Relaxed structures: Fm-3m SrS(100) on Pnma Sr2Si(001)

7 cells of SrS(100) on 3 of Sr2Si(001), with [01-3] along [1-10]; the film is strained by +1.6% and −3.7% in the plane and +0.5% along its normal. The learned potential PET-MAD placed the film on the substrate, for up to three pairs of terminations. DFT then relaxed up to 6 Å on each side of the interface, with the rest of the substrate held and the rest of the film rigid, and the same atoms of each slab alone.

The interface (42 S, 30 Si and 102 Sr atoms), relaxed in r2SCAN+rVV10:
174
Lattice="5.1204 8.0908 0 -10.2409 8.0908 0 0 0 53.76" pbc="T T F"
Sr -1.279 3.73 6.887
Sr -6.4 11.821 6.887
Sr -1.279 11.821 6.887
Sr -3.848 7.057 7.519
Sr 1.273 7.057 7.519
Sr -3.848 15.148 7.519
Si 1.279 2.076 7.668
Si -3.842 10.166 7.668
Si 1.279 10.166 7.668
Sr -1.282 1.156 9.255
Si -6.407 6.065 9.308
Si -1.286 6.065 9.308
Si 3.834 6.065 9.308
Sr -6.403 9.247 9.255
Sr -1.282 9.247 9.255
Sr -3.842 4.011 10.099
Sr 1.278 4.011 10.099
Sr -3.842 12.102 10.099
Sr -8.957 8.001 11.552
Sr -3.837 8.001 11.552
Sr 1.283 8.001 11.552
Si -1.28 2.051 12.26
Si -6.401 10.142 12.26
Si -1.28 10.142 12.26
Sr -6.401 5.275 12.497
Sr -1.28 5.275 12.497
Sr -6.401 13.366 12.497
Sr 1.28 2.816 13.985
Sr -3.84 10.907 13.985
Sr 1.28 10.907 13.985
Si -3.84 6.04 14.222
Si 1.28 6.04 14.222
Si -3.84 14.13 14.222
Sr -6.401 8.246 14.917
Sr -1.28 8.246 14.917
Sr 3.84 8.246 14.917
Sr -1.28 4.2 16.344
Sr -6.401 12.291 16.344
Sr -1.28 12.291 16.344
Si -8.961 10.085 17.04
Si -3.84 10.085 17.04
Si 1.28 10.085 17.04
Sr -3.84 6.861 17.277
Sr 1.28 6.861 17.277
Sr -3.84 14.952 17.277
Sr -1.28 1.229 18.765
Sr -6.401 9.32 18.765
Sr -1.28 9.32 18.765
Si -6.401 6.096 19.002
Si -1.28 6.096 19.002
Si 3.84 6.096 19.002
Sr -3.84 3.891 19.697
Sr 1.28 3.891 19.697
Sr -3.84 11.981 19.697
Sr -8.961 7.936 21.124
Sr -3.84 7.936 21.124
Sr 1.28 7.936 21.124
Si -1.28 2.051 21.819
Si -6.401 10.142 21.819
Si -1.28 10.142 21.819
Sr -6.401 5.275 22.056
Sr -1.28 5.275 22.056
Sr -6.401 13.366 22.056
Sr 1.28 2.816 23.545
Sr -3.84 10.907 23.545
Sr 1.28 10.907 23.545
Si -3.84 6.04 23.782
Si 1.28 6.04 23.782
Si -3.84 14.13 23.782
Sr -1.267 8.219 24.444
Sr -6.391 8.239 24.495
Sr 3.828 8.191 24.494
Sr -1.296 12.244 25.824
Sr -1.258 4.146 25.907
Sr -6.356 12.224 25.892
Si -8.89 10.092 26.669
Si -3.86 10.114 26.658
Si 1.266 10.127 26.66
Sr -3.797 6.949 26.764
Sr 1.241 7.002 26.829
Sr -3.82 15.088 26.782
Si 3.84 6.095 28.336
Si -6.38 5.959 28.351
Sr -1.289 1.148 28.519
Si -1.301 6.005 28.481
Sr -1.349 9.336 28.466
Sr -6.239 9.034 28.613
Sr 1.467 4.185 28.908
Sr -3.793 4.292 28.963
Sr -3.789 12.477 29.071
S -2.162 10.491 31.379
S -1.393 1.333 31.611
Sr 3.067 6.459 31.561
Sr -2.817 7.503 31.57
S 2.192 3.501 31.724
Sr -6.471 5.409 31.65
S -5.787 8.305 31.735
Sr -0.735 4.281 31.828
Sr -8.756 8.671 31.77
S -3.652 4.634 31.896
Sr 0.785 9.848 31.94
S -4.268 13.846 31.879
S 0.143 7.078 31.954
Sr -5.119 11.065 32.034
S -2.864 7.624 34.725
Sr -1.399 1.237 34.764
Sr 2.227 3.582 34.784
S -0.686 4.127 34.806
Sr -3.605 4.741 34.834
S -6.519 5.283 34.768
S 3.018 6.448 34.763
Sr 0.077 7.02 34.828
Sr -5.785 8.156 34.776
S -8.718 8.768 34.756
S 0.79 9.931 34.834
Sr -2.127 10.493 34.76
Sr -4.317 13.968 34.82
S -5.062 11.058 34.864
S -1.4 1.249 37.81
Sr -0.668 4.139 37.81
S -3.594 4.717 37.81
Sr -6.52 5.295 37.81
Sr 2.989 6.45 37.81
S 0.063 7.028 37.81
Sr -2.863 7.606 37.81
S -5.789 8.184 37.81
Sr -8.715 8.762 37.81
Sr 0.794 9.918 37.81
S -2.131 10.496 37.81
Sr -5.057 11.074 37.81
S -7.983 11.652 37.81
S -4.326 13.963 37.81
Sr -1.4 1.249 40.838
S -0.668 4.139 40.838
Sr -3.594 4.717 40.838
S -6.52 5.295 40.838
S 2.989 6.45 40.838
Sr 0.063 7.028 40.838
S -2.863 7.606 40.838
Sr -5.789 8.184 40.838
S -8.715 8.762 40.838
S 0.794 9.918 40.838
Sr -2.131 10.496 40.838
S -5.057 11.074 40.838
Sr -7.983 11.652 40.838
Sr -4.326 13.963 40.838
S -1.395 1.252 43.851
Sr -0.663 4.14 43.868
S -3.59 4.719 43.851
Sr -6.515 5.296 43.868
Sr 2.994 6.452 43.868
S 0.068 7.031 43.851
Sr -2.857 7.608 43.868
S -5.784 8.187 43.851
Sr -8.709 8.764 43.868
Sr 0.8 9.919 43.868
S -2.127 10.498 43.851
Sr -5.052 11.075 43.868
S -7.979 11.654 43.851
S -4.321 13.966 43.851
Sr -1.395 1.247 46.818
Sr -3.59 4.715 46.818
Sr 0.068 7.026 46.818
Sr -5.784 8.182 46.818
Sr -2.127 10.494 46.818
Sr -7.979 11.65 46.818
Sr -4.321 13.961 46.818
S -0.664 4.138 46.865
S -6.516 5.294 46.865
S 2.994 6.45 46.865
S -2.858 7.605 46.865
S -8.71 8.761 46.865
S 0.799 9.917 46.865
S -5.053 11.073 46.865

The strained slab of Fm-3m SrS(100) alone (42 S and 42 Sr atoms), relaxed in r2SCAN+rVV10:
84
Lattice="5.1204 8.0908 0 -10.2409 8.0908 0 0 0 28.8" pbc="T T F"
S -1.386 1.247 6.857
Sr -0.654 4.135 6.905
S -3.58 4.714 6.857
Sr -6.506 5.291 6.905
Sr 3.003 6.447 6.905
S 0.077 7.026 6.858
Sr -2.848 7.602 6.904
S -5.774 8.181 6.857
Sr -8.7 8.758 6.905
Sr 0.809 9.914 6.906
S -2.117 10.491 6.857
Sr -5.043 11.07 6.908
S -7.969 11.649 6.857
S -4.312 13.961 6.857
Sr -1.388 1.247 9.856
S -0.658 4.138 9.875
Sr -3.582 4.715 9.856
S -6.509 5.294 9.875
S 3 6.45 9.874
Sr 0.075 7.026 9.857
S -2.852 7.606 9.874
Sr -5.777 8.182 9.856
S -8.704 8.762 9.875
S 0.806 9.917 9.875
Sr -2.119 10.494 9.857
S -5.047 11.073 9.874
Sr -7.971 11.65 9.856
Sr -4.314 13.962 9.856
S -1.39 1.248 12.888
Sr -0.659 4.138 12.888
S -3.585 4.716 12.888
Sr -6.511 5.294 12.888
Sr 2.999 6.45 12.888
S 0.073 7.028 12.888
Sr -2.853 7.605 12.888
S -5.779 8.183 12.888
Sr -8.705 8.761 12.888
Sr 0.804 9.917 12.888
S -2.122 10.495 12.888
Sr -5.048 11.073 12.888
S -7.974 11.651 12.888
S -4.316 13.963 12.888
Sr -1.39 1.248 15.917
S -0.659 4.138 15.917
Sr -3.585 4.716 15.917
S -6.511 5.294 15.917
S 2.999 6.45 15.917
Sr 0.073 7.028 15.917
S -2.853 7.605 15.917
Sr -5.779 8.183 15.917
S -8.705 8.761 15.917
S 0.804 9.917 15.917
Sr -2.122 10.495 15.917
S -5.048 11.073 15.917
Sr -7.974 11.651 15.917
Sr -4.316 13.963 15.917
S -1.386 1.251 18.929
Sr -0.653 4.139 18.947
S -3.58 4.718 18.929
Sr -6.505 5.295 18.947
Sr 3.004 6.451 18.947
S 0.077 7.03 18.929
Sr -2.848 7.607 18.947
S -5.775 8.186 18.929
Sr -8.7 8.763 18.947
Sr 0.81 9.919 18.947
S -2.117 10.498 18.929
Sr -5.042 11.074 18.947
S -7.969 11.653 18.929
S -4.312 13.965 18.929
Sr -1.385 1.247 21.897
S -0.654 4.137 21.943
Sr -3.58 4.714 21.897
S -6.506 5.293 21.943
S 3.003 6.449 21.943
Sr 0.078 7.026 21.897
S -2.849 7.605 21.943
Sr -5.774 8.182 21.897
S -8.7 8.761 21.943
S 0.809 9.916 21.943
Sr -2.117 10.493 21.897
S -5.043 11.072 21.943
Sr -7.969 11.649 21.897
Sr -4.311 13.961 21.897
